Relaxed structures from a DFT study of S substituting for Al at the coincidence interface of NiAl(110) with Ru(0001)

They can include metastable forms and reference structures, such as a clean host or a free molecule. Learned potentials proposed many of the starting structures, and made any amorphous part.

A slab (Al55Ni56Ru60S), relaxed in r2SCAN with the first 31 atoms held:
172
Lattice="0 8.0993 0 -11.4542 -4.0497 0 0 0 33.82" pbc="T T F"
Ru -9.828 -2.691 12.832
Ru -7.493 -1.33 12.831
Ru -9.79 0.003 12.825
Ru -7.493 1.337 12.831
Ru -2.93 1.274 12.824
Ru -9.828 2.698 12.832
Ru -0.677 2.729 12.812
Ru -5.188 2.769 12.822
Ru -7.566 4.053 12.847
Ru -5.188 5.337 12.822
Ru -0.677 5.376 12.812
Ru -2.93 6.832 12.824
Ru -5.289 0.003 12.898
Ru -0.582 0.003 12.871
Ru -2.924 4.053 12.949
Al -11.429 -2.158 15.034
Al -8.602 -2.04 15.035
Al -5.777 -1.868 15.041
Al -5.777 1.874 15.041
Al -8.602 2.047 15.035
Al -11.429 2.165 15.034
Al -2.874 2.255 15.046
Al -2.874 5.851 15.046
Ni -7.287 0.003 15.085
Ni -4.118 0.003 15.106
Ni -1.669 0.003 15.1
Ni -9.928 4.053 15.083
Ni -4.55 4.053 15.07
Ni -1.196 4.053 15.053
Ni -7.091 4.053 15.24
Ni -10.062 0.003 15.262
Ru -8.252 -2.699 6.513
Ru -5.961 -1.35 6.514
Ru -10.545 -1.343 6.512
Ru -8.248 0.006 6.511
Ru -3.679 0.006 6.516
Ru -10.545 1.35 6.513
Ru -5.961 1.357 6.514
Ru -1.382 1.356 6.516
Ru -8.252 2.706 6.512
Ru -3.672 2.698 6.515
Ru -10.537 4.055 6.505
Ru -5.963 4.056 6.519
Ru -1.384 4.055 6.509
Ru -3.672 5.41 6.515
Ru -1.383 6.751 6.516
Ru -9.795 -2.693 8.586
Ru -7.506 -1.347 8.592
Ru -9.792 0.003 8.575
Ru -5.219 0.003 8.579
Ru -0.631 0.003 8.587
Ru -7.506 1.354 8.593
Ru -2.922 1.354 8.586
Ru -9.795 2.699 8.586
Ru -5.214 2.706 8.592
Ru -0.631 2.7 8.581
Ru -7.505 4.052 8.574
Ru -2.928 4.053 8.588
Ru -5.214 5.4 8.594
Ru -0.631 5.406 8.581
Ru -2.923 6.752 8.584
Ru -8.268 -2.701 10.733
Ru -10.56 -1.337 10.742
Ru -5.967 -1.349 10.73
Ru -8.264 0.003 10.733
Ru -3.708 0.003 10.7
Ru -10.56 1.343 10.741
Ru -1.39 1.345 10.745
Ru -5.967 1.355 10.729
Ru -8.268 2.707 10.734
Ru -3.672 2.702 10.743
Ru -10.546 4.053 10.699
Ru -5.995 4.053 10.74
Ru -1.402 4.053 10.681
Ru -3.672 5.404 10.742
Ru -1.39 6.76 10.745
Ni -10.042 -2.046 17.094
Ni -7.162 -2.002 17.097
Al -8.602 0.002 17.136
Al -5.717 0.003 17.074
Al -0.037 0.003 17.058
Ni -7.162 2.008 17.092
Ni -4.299 2.037 17.067
Ni -1.447 2.038 17.066
Ni -10.041 2.051 17.093
Al -8.592 4.053 17.119
Al -2.872 4.053 17.075
Ni -4.299 6.068 17.069
Ni -1.447 6.068 17.06
Al -2.877 0.003 17.158
Al -5.723 4.052 17.171
Al -0.025 4.053 17.158
Al -8.606 -2.023 19.132
Al -5.733 -2.02 19.129
Ni -10.041 0 19.146
Ni -7.161 0.001 19.115
Ni -4.308 0.002 19.131
Ni -1.433 0.003 19.127
Al -8.606 2.027 19.128
Al -5.733 2.025 19.125
Al -2.868 2.028 19.125
Al -0.017 2.024 19.128
Ni -10.047 4.055 19.108
Ni -7.176 4.053 19.144
Ni -4.285 4.052 19.135
Ni -1.452 4.052 19.138
Al -2.869 6.076 19.122
Al -0.017 6.081 19.122
Al -5.74 0.002 21.143
Ni -7.179 2.03 21.15
Ni -4.3 2.026 21.149
Al -5.735 4.052 21.145
Ni -10.04 -2.02 21.167
Ni -7.182 -2.026 21.16
Al -8.607 0.002 21.155
Al -2.865 0.003 21.151
Al -0.005 0.004 21.161
Ni -10.043 2.024 21.156
Ni -1.431 2.025 21.171
Al -8.619 4.051 21.154
Al -2.864 4.051 21.162
Al -0.011 4.05 21.167
Ni -4.298 6.077 21.154
Ni -1.432 6.079 21.156
Al -11.444 -2.023 23.22
Al -8.612 -2.023 23.198
Al -5.743 -2.023 23.164
Ni -10.036 0 23.209
Ni -7.174 -0.001 23.163
Ni -4.311 0 23.169
Ni -1.426 0.007 23.196
Al -8.61 2.026 23.175
Al -5.738 2.027 23.155
Al -2.875 2.026 23.17
Ni -1.427 4.046 23.203
Ni -10.037 4.053 23.205
Ni -7.177 4.055 23.164
Ni -4.31 4.054 23.174
Al -2.865 6.077 23.164
Al -0.008 6.077 23.196
Ni -7.146 -2.024 25.174
Al -8.574 0.002 25.198
Al -5.743 0.001 25.182
Al -2.897 0.004 25.181
Al -0.015 0 25.241
Ni -10.025 2.026 25.23
Ni -7.155 2.027 25.151
Ni -4.321 2.026 25.179
Ni -1.462 2.027 25.194
Al -2.898 4.049 25.186
Al -8.575 4.051 25.197
Al -5.743 4.051 25.182
Al -0.014 4.053 25.244
Ni -4.304 6.076 25.159
Ni -1.468 6.076 25.192
Ni -9.986 -2.023 25.275
Ni -9.965 -0.051 27.14
Ni -7.122 0.013 27.097
Ni -4.331 -0.001 27.109
Ni -1.538 -0.018 27.104
Ni -7.122 4.04 27.099
Ni -9.964 4.101 27.137
Ni -4.334 4.053 27.113
Ni -1.536 4.07 27.107
Al -5.732 -2.023 27.26
Al -8.584 2.025 27.271
Al -5.764 2.026 27.301
Al -2.946 2.026 27.326
Al -0.237 2.024 27.333
Al -2.91 6.076 27.314
Al -0.011 6.076 27.274
S -9.557 -2.026 28.072

A slab (Al55Ni56Ru60S), relaxed in r2SCAN with the first 31 atoms held:
172
Lattice="0 8.0993 0 -11.4542 -4.0497 0 0 0 33.82" pbc="T T F"
Ru -9.828 -2.691 12.832
Ru -7.493 -1.33 12.831
Ru -9.79 0.003 12.825
Ru -7.493 1.337 12.831
Ru -2.93 1.274 12.824
Ru -9.828 2.698 12.832
Ru -0.677 2.729 12.812
Ru -5.188 2.769 12.822
Ru -7.566 4.053 12.847
Ru -5.188 5.337 12.822
Ru -0.677 5.376 12.812
Ru -2.93 6.832 12.824
Ru -5.289 0.003 12.898
Ru -0.582 0.003 12.871
Ru -2.924 4.053 12.949
Al -11.429 -2.158 15.034
Al -8.602 -2.04 15.035
Al -5.777 -1.868 15.041
Al -5.777 1.874 15.041
Al -8.602 2.047 15.035
Al -11.429 2.165 15.034
Al -2.874 2.255 15.046
Al -2.874 5.851 15.046
Ni -7.287 0.003 15.085
Ni -4.118 0.003 15.106
Ni -1.669 0.003 15.1
Ni -9.928 4.053 15.083
Ni -4.55 4.053 15.07
Ni -1.196 4.053 15.053
Ni -7.091 4.053 15.24
Ni -10.062 0.003 15.262
Ru -8.252 -2.699 6.513
Ru -5.961 -1.35 6.514
Ru -10.545 -1.343 6.512
Ru -8.248 0.006 6.511
Ru -3.679 0.006 6.516
Ru -10.545 1.35 6.513
Ru -5.961 1.357 6.515
Ru -1.383 1.356 6.516
Ru -8.253 2.706 6.512
Ru -3.672 2.697 6.515
Ru -10.538 4.055 6.505
Ru -5.963 4.056 6.519
Ru -1.384 4.055 6.509
Ru -3.673 5.409 6.515
Ru -1.383 6.751 6.515
Ru -9.795 -2.693 8.586
Ru -7.506 -1.347 8.592
Ru -9.792 0.003 8.575
Ru -5.219 0.003 8.579
Ru -0.631 0.003 8.587
Ru -7.506 1.353 8.593
Ru -2.922 1.353 8.586
Ru -9.795 2.699 8.586
Ru -5.214 2.706 8.592
Ru -0.631 2.7 8.581
Ru -7.505 4.052 8.574
Ru -2.928 4.053 8.588
Ru -5.214 5.4 8.594
Ru -0.631 5.406 8.581
Ru -2.923 6.752 8.584
Ru -8.268 -2.701 10.733
Ru -10.56 -1.337 10.742
Ru -5.967 -1.349 10.73
Ru -8.264 0.003 10.733
Ru -3.708 0.003 10.7
Ru -10.56 1.343 10.742
Ru -1.39 1.346 10.745
Ru -5.967 1.355 10.729
Ru -8.268 2.707 10.734
Ru -3.672 2.702 10.743
Ru -10.546 4.053 10.7
Ru -5.995 4.053 10.741
Ru -1.402 4.053 10.681
Ru -3.672 5.404 10.742
Ru -1.39 6.76 10.746
Ni -10.042 -2.045 17.096
Ni -7.16 -2.001 17.098
Al -8.6 0.002 17.137
Al -5.715 0.003 17.074
Al -0.039 0.004 17.058
Ni -7.159 2.009 17.092
Ni -4.299 2.038 17.063
Ni -1.449 2.039 17.067
Ni -10.041 2.052 17.09
Al -8.59 4.055 17.12
Al -2.874 4.053 17.075
Ni -4.3 6.069 17.069
Ni -1.451 6.069 17.06
Al -2.879 0.004 17.158
Al -5.721 4.054 17.171
Al -0.026 4.053 17.158
Al -8.601 -2.021 19.136
Al -5.73 -2.018 19.134
Ni -10.04 0.005 19.142
Ni -7.153 0.004 19.116
Ni -4.308 0.006 19.137
Ni -1.44 0.004 19.128
Al -8.601 2.03 19.122
Al -5.727 2.027 19.123
Al -2.871 2.03 19.124
Al -0.018 2.026 19.129
Ni -10.047 4.054 19.105
Ni -7.167 4.055 19.145
Ni -4.285 4.053 19.14
Ni -1.46 4.056 19.138
Al -2.876 6.078 19.124
Al -0.021 6.083 19.118
Al -8.597 0.001 21.147
Ni -10.038 2.027 21.135
Ni -7.165 2.033 21.138
Al -8.608 4.058 21.145
Ni -10.039 -2.017 21.172
Ni -7.165 -2.023 21.174
Al -5.735 0.004 21.155
Al -2.873 0.005 21.159
Al -0.011 0.007 21.15
Ni -4.299 2.029 21.155
Ni -1.442 2.028 21.168
Al -5.73 4.056 21.156
Al -2.872 4.055 21.17
Al -0.018 4.053 21.155
Ni -4.303 6.08 21.17
Ni -1.446 6.081 21.153
Al -8.602 2.03 23.138
Al -11.447 -2.02 23.208
Al -8.602 -2.019 23.191
Al -5.754 -2.02 23.208
Ni -10.038 0.002 23.174
Ni -7.164 0.002 23.172
Ni -4.311 0.001 23.196
Ni -1.434 0.01 23.195
Al -5.734 2.03 23.165
Al -2.881 2.03 23.183
Ni -1.435 4.05 23.201
Ni -10.039 4.059 23.172
Ni -7.166 4.059 23.172
Ni -4.31 4.061 23.2
Al -2.864 6.08 23.183
Al -0.013 6.08 23.165
Al -8.6 0.069 25.144
Al -8.601 3.993 25.144
Al -5.747 -0.003 25.221
Al -2.873 0.006 25.215
Al 0 0.014 25.221
Ni -10.042 2.03 25.154
Ni -7.159 2.031 25.153
Ni -4.331 2.031 25.197
Ni -1.455 2.031 25.18
Al 0.001 4.047 25.222
Al -5.748 4.064 25.22
Al -2.874 4.056 25.221
Ni -4.292 6.081 25.178
Ni -1.416 6.08 25.197
Ni -9.961 -2.019 25.304
Ni -7.24 -2.019 25.305
Ni -9.981 -0.057 27.127
Ni -7.218 -0.054 27.124
Ni -4.307 0.015 27.129
Ni -1.441 -0.002 27.129
Ni -4.312 4.048 27.131
Ni -9.982 4.117 27.124
Ni -7.218 4.119 27.127
Ni -1.436 4.064 27.131
S -8.604 -2.019 27.215
Al -11.415 2.031 27.291
Al -8.601 2.031 27.266
Al -5.786 2.031 27.29
Al -2.901 2.032 27.305
Al -0.122 2.03 27.303
Al -5.624 6.082 27.303
Al -2.847 6.08 27.305
